Relaxed structures from a DFT study of interstitial H in amorphous In-Ga-Zn oxide (In:Ga:Zn = 10:1:1)

They can include metastable forms and reference structures, such as a clean host or a free molecule. Learned potentials proposed many of the starting structures, and made any amorphous part.

A periodic cell (Ga6HIn60O105Zn6, charge +1), relaxed in r2SCAN:
178
Lattice="13.3438 0 0 0 13.3438 0 0 0 13.3438" pbc="T T T"
O 5.962 0.898 0.09
O 3.24 1.642 0.178
In 8.242 7.035 0.153
In 11.854 1.532 0.302
O 0.339 2.603 0.342
O 4.183 5.963 0.283
O 6.461 9.133 0.336
Ga 11.12 9.308 0.443
O 6.913 5.435 0.475
O 9.257 8.999 0.459
In 3.323 3.918 0.607
O 4.066 11.802 0.716
O 8.051 12.151 0.668
O 1.176 10.71 0.769
O 11.43 11.128 0.834
In 6.622 3.016 1.104
O 12.797 5.135 1.16
Ga 1.704 8.978 1.25
O 10.653 2.941 1.281
In 5.192 10.25 1.571
In 4.687 0.228 1.722
O 11.655 8.143 1.728
O 3.491 9.037 1.672
In 9.937 12.487 1.695
In 11.076 6.081 1.751
Zn 0.268 3.572 1.969
In 5.313 5.894 1.996
In 13.197 11.744 2.034
O 11.955 0.179 2.104
O 5.05 3.812 2.216
O 9.002 6.871 2.227
O 2.147 4.193 2.345
O 6.254 1.345 2.722
In 9.226 8.85 2.8
O 1.287 8.158 2.887
O 5.807 11.907 2.889
O 9.117 0.533 3.003
O 3.23 1.003 3.023
In 9.702 2.551 3.038
O 7.881 3.596 2.953
O 9.362 10.896 2.968
O 10.462 4.799 3.392
In 1.652 6.019 3.382
O 3.769 6.458 3.355
O 6.61 6.284 3.538
O 12.534 10.406 3.517
O 5.42 9.111 3.6
O 0.25 2.739 3.71
O 0.724 12.71 3.746
O 12.959 6.149 3.848
In 12.673 8.3 3.756
In 3.266 8.706 3.76
In 7.369 13.149 3.791
In 8.507 5.453 3.866
In 2.502 2.845 4.003
In 12.486 0.828 4.146
In 6.191 2.898 4.162
O 10.654 8.393 4.334
O 3.143 10.724 4.423
Zn 10.622 10.826 4.398
In 2.736 12.934 4.436
In 12.187 4.234 4.482
Ga 6.442 7.844 4.468
O 11.038 2.337 4.623
O 8.003 8.759 4.644
In 5.337 10.931 4.739
O 4.375 3.529 4.931
O 11.549 12.393 5.135
O 1.968 4.812 5.198
O 7.072 1.221 5.414
In 3.967 5.701 5.408
O 2.756 7.512 5.387
In 0.059 11.245 5.35
O 7.144 11.804 5.577
O 2.634 1.597 5.713
O 7.275 3.969 5.738
O 0.173 9.1 5.714
O 4.467 12.687 5.666
O 8.805 6.342 5.77
Ga 9.451 8.218 5.764
O 5.658 7.082 5.964
O 12.951 1.15 6.24
O 9.838 10.257 6.162
O 1.676 12.277 6.264
O 12.361 4.478 6.523
O 4.938 10.053 6.621
In 8.252 2.305 6.813
Zn 0.833 5.162 6.771
In 4.088 2.736 6.935
In 6.019 13.228 6.929
In 11.365 2.194 6.953
O 9.89 3.599 7.043
In 6.918 5.611 6.951
In 1.793 8.246 6.975
O 9.814 0.706 7.103
In 3.329 11.289 7.057
In 10.724 12.186 7.112
In 1.341 0.832 7.181
O 10.495 7.704 7.22
In 8.024 10.657 7.191
O 4.614 4.78 7.269
In 10.446 5.583 7.272
In 12.176 8.821 7.367
O 12.482 11.026 7.391
O 0.186 7.082 7.602
O 5.795 1.795 7.791
In 5.383 8.424 7.76
O 7.526 8.781 7.879
O 3.401 7.67 8.242
O 1.979 10.026 8.177
O 2.662 2.019 8.394
O 4.279 12.565 8.441
O 1.848 5.044 8.492
O 8.502 5.636 8.472
O 6.979 12.052 8.467
O 6.067 6.624 8.694
O 9.61 11.181 8.7
O 8.295 2.563 8.919
O 12.1 1.931 9.026
In 4.008 5.825 9.028
O 1.147 13.002 8.997
O 11.465 5.514 9.12
In 0.294 11.029 9.224
In 0.174 6.122 9.509
In 7.895 7.449 9.506
O 12.431 9.174 9.461
O 4.892 9.498 9.601
Ga 8.252 4.247 9.67
In 3.074 0.32 9.823
In 6.573 1.867 9.804
In 1.931 3.399 9.877
In 5.457 11.513 9.943
Zn 8.508 12.2 9.944
In 11.44 3.604 10.017
In 2.868 9.039 9.953
H 4.449 3.393 10.24
In 10.528 9.827 10.153
O 12.053 12.116 10.212
In 13.088 0.634 10.334
O 3.831 4.136 10.309
O 9.658 7.965 10.418
O 6.623 4.028 10.473
O 0.126 4.162 10.468
O 1.614 7.405 10.499
O 4.683 1.526 10.59
O 7.512 0.243 10.809
O 9.623 4.525 10.849
O 1.632 1.556 10.915
Zn 10.646 6.395 10.984
O 4.447 6.731 10.997
O 1.331 10.286 10.985
O 3.743 12.137 11.103
O 6.759 10.447 11.198
O 12.526 6.529 11.481
O 9.528 11.186 11.466
O 7.149 7.183 11.579
In 0.088 8.518 11.556
In 5.579 8.675 11.65
In 5.758 5.317 11.962
O 11.544 3.084 12.056
O 3.572 9.111 12.075
O 11.726 9.58 12.079
In 11.434 11.988 12.203
In 2.75 6.799 12.333
Ga 4.697 1.7 12.386
O 13.079 0.143 12.453
O 2 4.787 12.506
In 13.25 4.603 12.554
In 2.757 11.032 12.581
In 8.029 0.502 12.807
O 5.119 3.459 12.818
In 8.009 10.462 12.847
Zn 1.469 1.322 12.856
In 9.743 3.832 12.908
O 10.232 0.227 13.082
O 8.138 2.57 13.122
O 10.031 5.909 13.169
O 1.19 7.879 13.257

A periodic cell (Ga6HIn60O105Zn6, charge +1), relaxed in HSE06:
178
Lattice="13.3438 0 0 0 13.3438 0 0 0 13.3438" pbc="T T T"
O 5.952 0.928 0.127
In 8.266 7.047 0.13
O 3.222 1.698 0.172
In 11.845 1.533 0.297
O 0.314 2.602 0.341
O 4.182 5.975 0.309
O 6.446 9.196 0.333
O 9.247 9.008 0.434
Ga 11.111 9.324 0.429
O 6.911 5.5 0.47
In 3.334 3.941 0.617
O 8.061 12.174 0.645
O 4.08 11.812 0.72
O 1.201 10.727 0.787
O 11.436 11.141 0.81
In 6.612 2.99 1.136
O 12.783 5.128 1.146
O 10.626 2.913 1.272
Ga 1.722 8.99 1.259
In 5.184 10.266 1.592
In 11.087 6.095 1.717
O 11.642 8.154 1.715
O 3.506 9.04 1.682
In 9.934 12.494 1.688
In 4.705 0.216 1.75
Zn 0.297 3.582 1.957
In 5.321 5.896 2.004
In 13.196 11.743 2.04
O 11.954 0.17 2.107
O 5.076 3.827 2.222
O 9.025 6.891 2.202
O 2.168 4.189 2.363
O 6.25 1.356 2.766
In 9.255 8.849 2.787
O 1.307 8.153 2.887
O 9.406 10.88 2.937
O 5.82 11.916 2.911
O 9.1 0.517 3.009
O 3.24 0.98 3.03
In 9.701 2.53 3.032
O 7.898 3.595 3.002
O 10.483 4.817 3.354
In 1.676 6.016 3.391
O 3.784 6.454 3.376
O 6.639 6.295 3.516
O 12.564 10.398 3.514
O 5.43 9.117 3.62
O 0.25 2.753 3.704
In 12.695 8.295 3.748
O 0.716 12.714 3.749
In 8.541 5.483 3.811
O 12.99 6.153 3.836
In 3.28 8.707 3.762
In 7.359 13.16 3.824
In 2.508 2.833 4.006
In 12.494 0.833 4.144
In 6.208 2.906 4.202
O 10.681 8.421 4.322
O 3.169 10.747 4.326
Zn 10.632 10.815 4.398
In 2.736 12.907 4.424
In 12.184 4.239 4.454
Ga 6.454 7.839 4.462
O 11.042 2.337 4.602
O 8.033 8.722 4.619
In 5.316 10.931 4.754
O 4.378 3.517 4.933
O 11.563 12.382 5.146
O 1.979 4.825 5.197
In 3.964 5.7 5.423
O 2.788 7.536 5.401
In 0.052 11.232 5.35
O 7.082 1.207 5.454
O 7.117 11.788 5.598
O 2.632 1.589 5.704
O 8.829 6.311 5.741
Ga 9.477 8.2 5.736
O 0.178 9.095 5.72
O 4.446 12.665 5.701
O 7.242 3.928 5.818
O 5.682 7.064 5.957
O 12.972 1.185 6.228
O 9.811 10.263 6.162
O 1.68 12.244 6.248
O 12.338 4.529 6.475
O 4.85 10.004 6.599
In 8.279 2.296 6.821
Zn 0.815 5.173 6.753
In 4.074 2.732 6.93
In 6.95 5.622 6.938
In 6.004 13.219 6.943
In 11.37 2.163 6.96
In 1.808 8.243 6.981
O 9.839 0.685 7.108
O 9.918 3.572 7.079
In 3.317 11.289 7.093
In 10.718 12.153 7.108
In 1.349 0.797 7.157
O 10.525 7.683 7.176
In 8.02 10.654 7.212
O 4.558 4.772 7.272
In 10.464 5.564 7.265
In 12.193 8.805 7.375
O 12.477 11.011 7.392
O 0.206 7.103 7.627
O 5.723 1.754 7.816
In 5.362 8.41 7.756
O 7.486 8.796 7.896
O 1.979 10.008 8.187
O 3.398 7.644 8.262
O 2.644 1.989 8.37
O 1.804 5.028 8.476
O 8.507 5.642 8.469
O 6.953 12.04 8.476
O 4.258 12.543 8.469
O 6.07 6.612 8.671
O 9.598 11.18 8.705
O 8.232 2.575 8.898
O 12.104 1.936 9.037
In 4.026 5.81 9.041
O 1.145 12.984 8.981
O 11.486 5.493 9.11
In 0.29 11.012 9.229
In 0.191 6.116 9.516
In 7.88 7.452 9.495
O 12.414 9.183 9.456
O 4.881 9.481 9.605
Ga 8.243 4.248 9.663
In 3.069 0.319 9.83
In 6.535 1.881 9.802
In 1.894 3.37 9.805
In 5.426 11.49 9.944
In 11.457 3.603 10.03
In 2.862 9.021 9.963
Zn 8.481 12.202 9.955
In 10.525 9.829 10.159
O 12.062 12.102 10.218
In 13.087 0.613 10.312
H 4.392 3.384 10.283
O 3.766 4.119 10.286
O 9.658 7.964 10.365
O 6.622 4.047 10.487
O 0.139 4.16 10.487
O 1.619 7.397 10.517
O 4.67 1.53 10.62
O 7.532 0.296 10.813
O 9.626 4.503 10.83
O 1.617 1.546 10.881
Zn 10.659 6.395 10.919
O 4.454 6.706 11.016
O 1.335 10.268 10.98
O 3.727 12.137 11.109
O 6.746 10.476 11.201
O 12.529 6.532 11.463
O 9.527 11.182 11.464
O 7.154 7.229 11.568
In 0.094 8.513 11.563
In 5.584 8.696 11.664
In 5.775 5.332 11.986
O 11.538 3.104 12.063
O 3.586 9.119 12.07
O 11.728 9.564 12.071
In 11.419 12.008 12.195
In 2.755 6.793 12.346
O 13.044 0.167 12.421
Ga 4.691 1.728 12.412
In 13.252 4.607 12.556
O 1.986 4.82 12.575
In 2.773 11.026 12.588
In 8.027 0.528 12.805
Zn 1.461 1.371 12.823
O 5.129 3.483 12.834
In 7.997 10.483 12.846
In 9.741 3.829 12.902
O 10.226 0.235 13.084
O 8.132 2.584 13.163
O 10.02 5.893 13.165
O 1.215 7.908 13.252

A periodic cell (Ga6In60O105Zn6), relaxed in r2SCAN:
177
Lattice="13.3438 0 0 0 13.3438 0 0 0 13.3438" pbc="T T T"
O 6.006 0.891 0.148
In 8.244 6.995 0.131
O 3.275 1.594 0.24
In 11.899 1.513 0.334
O 4.095 5.907 0.338
O 0.389 2.583 0.381
O 6.842 5.457 0.419
O 6.473 9.158 0.381
O 9.274 8.984 0.467
Ga 11.136 9.297 0.457
In 3.327 3.874 0.643
O 4.059 11.829 0.746
O 8.083 12.155 0.682
O 1.181 10.691 0.79
O 11.451 11.117 0.854
In 6.641 3.023 1.121
O 12.828 5.134 1.144
O 10.728 2.956 1.3
Ga 1.725 8.958 1.256
In 5.201 10.278 1.589
In 11.089 6.062 1.747
O 11.67 8.127 1.741
O 3.501 9.062 1.707
In 9.952 12.482 1.718
In 4.693 0.245 1.766
Zn 0.269 3.577 1.993
In 5.324 5.901 1.981
O 11.975 0.167 2.134
In 13.215 11.733 2.058
O 9.01 6.851 2.223
O 5.078 3.819 2.256
O 2.153 4.189 2.366
O 6.257 1.353 2.77
In 9.237 8.833 2.791
O 1.305 8.155 2.903
O 5.815 11.921 2.919
O 9.13 0.537 3.022
In 9.721 2.557 3.029
O 7.901 3.601 2.956
O 9.395 10.88 2.975
O 3.233 1.024 3.07
O 10.475 4.803 3.408
In 1.677 6.024 3.393
O 3.79 6.471 3.365
O 6.617 6.299 3.535
O 12.569 10.398 3.542
O 5.425 9.135 3.628
O 0.262 2.739 3.732
O 12.976 6.144 3.845
In 12.69 8.293 3.772
In 3.275 8.725 3.789
O 0.745 12.706 3.769
In 7.377 13.175 3.831
In 8.511 5.452 3.891
In 2.511 2.863 4.047
In 12.501 0.823 4.169
In 6.192 2.923 4.181
O 10.67 8.424 4.344
Zn 10.647 10.797 4.415
In 12.2 4.233 4.496
Ga 6.458 7.858 4.471
O 3.139 10.723 4.517
In 2.74 12.971 4.496
O 11.048 2.334 4.628
O 8.023 8.765 4.632
In 5.356 10.948 4.772
O 4.381 3.533 4.966
O 11.57 12.379 5.147
O 1.99 4.822 5.205
O 7.073 1.248 5.449
In 4.005 5.716 5.408
O 2.785 7.518 5.409
In 0.09 11.245 5.38
O 7.157 11.836 5.608
O 7.323 4.011 5.715
O 0.206 9.098 5.736
O 4.488 12.708 5.677
O 2.633 1.629 5.769
O 8.83 6.366 5.783
Ga 9.465 8.244 5.779
O 5.694 7.112 5.98
O 9.831 10.266 6.184
O 12.969 1.148 6.257
O 1.681 12.314 6.312
O 12.4 4.474 6.53
O 4.986 10.079 6.661
In 8.275 2.325 6.808
Zn 0.882 5.122 6.807
In 11.38 2.189 6.962
In 4.071 2.793 7.012
In 6.941 5.627 6.972
In 1.832 8.242 7.009
In 6.008 13.263 6.979
O 9.83 0.71 7.094
O 9.922 3.611 7.052
In 3.339 11.287 7.061
In 10.742 12.19 7.121
In 1.348 0.883 7.247
O 4.674 4.828 7.249
O 10.543 7.708 7.208
In 8.027 10.689 7.228
In 10.485 5.595 7.277
In 12.224 8.812 7.399
O 12.499 11.027 7.413
O 0.228 7.081 7.631
O 5.769 1.829 7.822
In 5.418 8.436 7.792
O 7.564 8.798 7.901
O 2 10.031 8.202
O 3.442 7.684 8.275
O 4.283 12.572 8.442
O 2.672 2.058 8.473
O 1.908 5.02 8.502
O 8.553 5.654 8.485
O 6.989 12.08 8.502
O 6.109 6.633 8.721
O 9.625 11.224 8.723
O 8.259 2.59 8.882
O 12.102 1.881 9.033
In 4.034 5.827 9.047
O 1.155 13.018 9.033
O 11.545 5.5 9.104
In 0.314 11.042 9.252
In 0.262 6.073 9.516
In 7.928 7.463 9.534
O 12.451 9.19 9.483
O 4.925 9.517 9.624
Ga 8.363 4.246 9.666
In 3.085 0.331 9.838
In 6.51 2.004 9.844
In 11.545 3.589 10.008
In 2.904 9.062 9.992
In 5.452 11.543 9.967
Zn 8.533 12.284 9.952
In 2.194 3.49 10.118
In 10.545 9.851 10.163
O 12.084 12.138 10.248
O 4.086 4.228 10.321
In 13.138 0.664 10.384
O 9.742 7.957 10.365
O 0.222 4.109 10.464
O 1.656 7.401 10.514
O 6.838 4.014 10.625
O 4.762 1.311 10.669
O 7.603 0.364 10.804
O 9.748 4.505 10.833
Zn 10.717 6.387 10.923
O 1.688 1.567 10.984
O 1.322 10.266 11.007
O 4.507 6.838 11.074
O 3.677 12.073 11.072
O 6.731 10.518 11.267
O 12.578 6.493 11.479
O 9.543 11.194 11.481
O 7.228 7.283 11.577
In 0.103 8.498 11.556
In 5.6 8.695 11.692
In 5.63 5.205 11.868
O 11.61 3.035 12.057
O 3.58 9.145 12.118
O 11.744 9.566 12.095
In 11.457 11.981 12.227
In 2.764 6.778 12.332
Ga 4.723 1.648 12.423
O 2.05 4.698 12.433
O 13.131 0.118 12.499
In 13.288 4.554 12.55
In 2.749 11.04 12.612
In 8.056 0.506 12.814
Zn 1.507 1.269 12.91
O 5.124 3.402 12.872
In 9.8 3.804 12.893
In 8.03 10.459 12.868
O 10.273 0.224 13.111
O 8.21 2.557 13.218
O 10.043 5.875 13.181
O 1.207 7.852 13.27

A periodic cell (Ga6HIn60O105Zn6, charge -1), relaxed in r2SCAN:
178
Lattice="13.3438 0 0 0 13.3438 0 0 0 13.3438" pbc="T T T"
O 5.994 0.953 0.219
In 11.888 1.424 0.214
O 3.269 1.671 0.196
O 0.289 2.65 0.205
In 8.23 7.088 0.182
O 4.252 5.979 0.286
O 6.507 9.125 0.384
O 6.957 5.448 0.542
O 9.295 9.01 0.503
Ga 11.161 9.306 0.478
In 3.402 3.899 0.581
O 4.132 11.804 0.747
O 8.015 12.123 0.73
O 1.245 10.634 0.774
O 11.414 11.103 0.904
In 6.645 2.981 1.146
O 10.753 2.921 1.187
O 12.961 5.251 1.291
Ga 1.768 8.934 1.26
In 5.237 10.245 1.619
In 11.103 6.088 1.662
O 11.71 8.113 1.726
O 3.56 8.985 1.678
In 4.737 0.207 1.809
In 9.909 12.473 1.751
Zn 0.257 3.493 1.895
In 13.256 11.899 1.865
In 5.343 5.875 2.026
O 5.029 3.797 2.148
O 11.823 0.233 2.187
O 9.037 6.884 2.239
O 2.144 4.162 2.288
In 9.218 8.867 2.813
O 6.255 1.333 2.882
O 1.333 8.118 2.886
O 5.83 11.906 2.942
O 9.088 0.551 3.045
O 3.233 0.997 3.034
In 9.743 2.536 2.953
O 7.898 3.577 2.995
O 9.329 10.905 3.041
O 10.489 4.785 3.271
In 1.625 5.982 3.316
O 3.763 6.437 3.341
O 12.634 10.448 3.432
O 6.631 6.261 3.585
O 5.45 9.115 3.643
O 0.203 2.763 3.667
In 12.725 8.347 3.738
O 0.722 12.769 3.686
In 8.553 5.454 3.849
In 3.286 8.719 3.768
In 2.509 2.847 3.941
In 7.393 13.113 3.899
O 12.99 6.208 3.972
In 12.434 0.833 4.122
In 6.272 2.852 4.328
O 10.702 8.489 4.336
O 3.155 10.784 4.264
In 12.192 4.282 4.42
Zn 10.683 10.756 4.391
Ga 6.466 7.844 4.498
In 2.711 12.954 4.466
O 10.977 2.418 4.658
O 8.056 8.7 4.666
In 5.283 10.955 4.79
O 4.386 3.538 4.871
O 11.531 12.344 5.122
O 1.971 4.81 5.185
In 0.089 11.275 5.284
In 3.981 5.735 5.377
O 2.799 7.54 5.399
O 7.142 1.179 5.57
O 7.109 11.762 5.605
O 2.478 1.66 5.688
O 0.216 9.135 5.712
O 4.436 12.71 5.741
O 7.413 3.937 5.823
O 8.923 6.292 5.771
Ga 9.518 8.202 5.782
O 5.709 7.099 5.997
O 12.906 1.058 6.144
O 9.855 10.237 6.202
O 1.677 12.295 6.273
O 12.303 4.483 6.482
O 4.744 9.974 6.58
Zn 0.812 5.193 6.752
In 8.357 2.244 6.937
In 11.465 2.272 6.92
In 3.827 2.848 6.872
In 6.956 5.615 6.972
In 1.851 8.278 6.992
In 10.767 12.178 7.11
In 5.963 13.297 7.058
O 9.935 0.734 7.197
In 1.226 0.871 7.236
O 4.609 4.828 7.203
O 10.572 7.689 7.229
In 8.059 10.67 7.226
In 3.324 11.365 7.188
In 10.493 5.563 7.377
In 12.231 8.85 7.374
O 12.525 11.048 7.407
O 9.953 3.519 7.593
O 0.237 7.095 7.606
O 5.448 1.887 7.685
In 5.416 8.485 7.817
O 7.561 8.786 7.924
O 1.976 10.04 8.211
O 3.441 7.697 8.279
O 2.575 1.993 8.424
O 7.032 12.065 8.434
O 1.846 5.013 8.475
O 8.557 5.623 8.511
O 4.351 12.567 8.538
O 12.628 2.091 8.715
O 6.091 6.636 8.685
O 9.696 11.177 8.749
O 7.776 2.531 8.91
In 4.01 5.824 9.025
O 1.185 12.971 9.005
O 11.566 5.465 9.209
In 0.309 11.04 9.269
In 0.262 6.11 9.528
O 12.454 9.188 9.476
In 5.761 2.744 9.588
Ga 8.403 4.103 9.61
In 7.898 7.398 9.559
O 4.93 9.625 9.624
In 3.076 0.284 9.876
In 2.067 3.391 9.982
In 11.659 3.446 10.034
O 4.059 3.98 9.997
In 2.933 9.102 9.97
Zn 8.6 12.157 9.985
In 5.657 11.719 10.147
In 10.551 9.742 10.21
In 13.105 0.736 10.287
O 9.711 7.864 10.421
O 12.213 12.177 10.367
O 6.824 4.336 10.538
O 1.688 7.429 10.496
O 0.243 4.161 10.57
O 4.8 1.26 10.666
O 9.79 4.19 10.794
O 1.661 1.479 11.016
Zn 10.753 6.319 10.992
O 4.5 6.736 10.987
O 1.372 10.281 11.009
O 7.34 13.105 10.984
O 3.757 12.077 11.149
O 6.893 10.298 11.173
O 11.702 1.794 11.395
O 12.618 6.595 11.497
O 9.642 11.111 11.523
O 7.172 7.217 11.627
In 0.174 8.539 11.584
In 5.606 8.7 11.646
In 5.807 5.374 12.022
O 3.604 9.094 12.117
O 11.798 9.559 12.125
In 2.846 6.848 12.327
In 11.508 11.962 12.283
Ga 4.743 1.663 12.411
H 11.637 4.137 12.372
O 2.138 4.8 12.443
In 0.049 4.788 12.621
In 2.775 11.035 12.639
O 5.189 3.444 12.743
In 8.007 0.452 12.797
In 9.783 3.819 12.878
In 8.05 10.475 12.862
Zn 1.475 1.205 12.979
O 9.983 5.937 13.106
O 10.213 0.129 13.157
O 8.214 2.523 13.211
O 13.338 13.125 13.184
O 1.243 7.809 13.285

A periodic cell (Ga6HIn60O105Zn6, charge -1), relaxed in HSE06:
178
Lattice="13.3438 0 0 0 13.3438 0 0 0 13.3438" pbc="T T T"
O 5.962 0.96 0.23
In 11.884 1.423 0.233
O 3.235 1.732 0.177
O 0.262 2.664 0.216
In 8.245 7.098 0.155
O 4.258 5.996 0.299
O 6.5 9.165 0.377
O 6.955 5.505 0.525
O 9.289 9.008 0.474
Ga 11.156 9.318 0.465
In 3.403 3.927 0.589
O 8.023 12.131 0.719
O 1.283 10.655 0.787
O 4.153 11.798 0.753
O 11.424 11.109 0.885
In 6.624 2.947 1.171
O 10.713 2.908 1.171
O 12.918 5.246 1.262
Ga 1.788 8.951 1.275
In 11.092 6.089 1.641
In 5.243 10.249 1.634
O 11.67 8.122 1.731
O 3.575 8.993 1.701
In 4.755 0.184 1.824
In 9.907 12.475 1.752
Zn 0.278 3.526 1.897
In 13.257 11.905 1.862
In 5.352 5.881 2.025
O 5.042 3.817 2.143
O 11.811 0.227 2.21
O 9.058 6.882 2.211
O 2.159 4.177 2.312
In 9.273 8.845 2.8
O 6.25 1.348 2.897
O 1.353 8.116 2.892
O 9.067 0.539 3.048
O 3.249 0.971 3.032
In 9.743 2.519 2.951
O 7.912 3.573 3.021
O 9.384 10.871 3.004
O 5.843 11.914 2.958
O 10.501 4.801 3.263
In 1.661 5.988 3.362
O 3.789 6.437 3.367
O 12.668 10.437 3.428
O 6.661 6.281 3.549
O 0.212 2.778 3.665
In 12.744 8.339 3.733
O 5.463 9.123 3.661
O 0.724 12.768 3.687
In 8.571 5.465 3.821
In 3.305 8.72 3.779
In 2.52 2.832 3.932
In 7.379 13.135 3.925
O 13.02 6.202 3.961
In 12.451 0.837 4.128
O 3.187 10.784 4.246
In 6.277 2.862 4.345
O 10.731 8.497 4.343
In 12.19 4.284 4.413
Zn 10.688 10.75 4.399
In 2.719 12.926 4.449
Ga 6.486 7.842 4.487
O 10.994 2.412 4.626
O 8.088 8.674 4.631
In 5.293 10.954 4.803
O 4.386 3.525 4.864
O 11.553 12.329 5.139
O 1.988 4.817 5.201
In 0.086 11.257 5.279
In 3.987 5.737 5.394
O 2.813 7.553 5.409
O 7.124 1.18 5.591
O 7.108 11.763 5.612
O 2.49 1.643 5.665
O 0.214 9.128 5.724
O 8.912 6.283 5.757
Ga 9.534 8.193 5.766
O 4.43 12.69 5.757
O 7.368 3.927 5.856
O 5.732 7.086 5.982
O 12.92 1.099 6.146
O 9.83 10.237 6.209
O 1.686 12.261 6.252
O 12.293 4.503 6.465
O 4.744 9.966 6.586
Zn 0.802 5.184 6.754
In 8.35 2.244 6.934
In 11.454 2.264 6.928
In 3.819 2.842 6.855
In 7.004 5.638 6.952
In 1.853 8.264 7.002
In 10.762 12.163 7.109
In 5.942 13.293 7.07
O 9.939 0.722 7.182
In 1.249 0.826 7.192
O 4.554 4.819 7.203
O 10.596 7.665 7.197
In 8.05 10.674 7.243
In 3.328 11.347 7.191
In 10.509 5.55 7.398
In 12.237 8.841 7.384
O 12.517 11.039 7.414
O 9.934 3.525 7.496
O 0.241 7.109 7.636
O 5.398 1.861 7.701
In 5.409 8.475 7.817
O 7.539 8.801 7.941
O 1.985 10.024 8.207
O 3.446 7.679 8.283
O 2.548 1.975 8.386
O 7.008 12.064 8.434
O 1.81 5.009 8.476
O 8.568 5.62 8.527
O 4.328 12.548 8.55
O 12.554 2.107 8.743
O 6.103 6.625 8.656
O 9.688 11.183 8.753
O 7.734 2.555 8.88
In 4.026 5.815 9.03
O 1.177 12.964 8.98
O 11.558 5.444 9.242
In 0.313 11.032 9.268
In 0.266 6.103 9.543
In 7.897 7.402 9.548
O 12.441 9.205 9.471
In 5.728 2.744 9.581
Ga 8.366 4.101 9.62
O 4.926 9.607 9.63
In 3.066 0.276 9.876
In 2.04 3.367 9.913
O 4.019 3.966 9.968
In 2.935 9.087 9.97
Zn 8.594 12.159 9.998
In 11.664 3.439 10.109
In 5.643 11.711 10.146
In 10.558 9.754 10.221
In 13.095 0.731 10.254
O 9.712 7.879 10.39
O 12.243 12.171 10.392
O 6.784 4.336 10.534
O 1.694 7.429 10.505
O 0.263 4.155 10.584
O 4.768 1.284 10.678
O 9.752 4.084 10.792
O 1.642 1.467 10.982
Zn 10.777 6.359 10.993
O 4.502 6.718 10.995
O 1.388 10.271 10.994
O 7.34 13.117 10.995
O 6.877 10.324 11.184
O 3.757 12.085 11.156
O 11.734 1.759 11.421
O 12.642 6.603 11.493
O 9.652 11.111 11.529
O 7.175 7.247 11.606
In 0.193 8.547 11.59
In 5.613 8.714 11.65
In 5.81 5.383 12.037
O 3.621 9.096 12.112
O 11.806 9.538 12.12
H 11.621 4.143 12.319
In 2.851 6.853 12.336
In 11.503 11.992 12.29
Ga 4.719 1.693 12.421
O 2.12 4.846 12.513
In 0.046 4.787 12.621
In 2.802 11.025 12.641
In 7.992 0.457 12.803
O 5.19 3.463 12.759
In 9.753 3.808 12.875
In 8.046 10.487 12.861
Zn 1.448 1.241 12.954
O 9.973 5.922 13.077
O 10.209 0.133 13.17
O 8.187 2.517 13.239
O 13.328 13.132 13.225
O 1.269 7.85 13.283
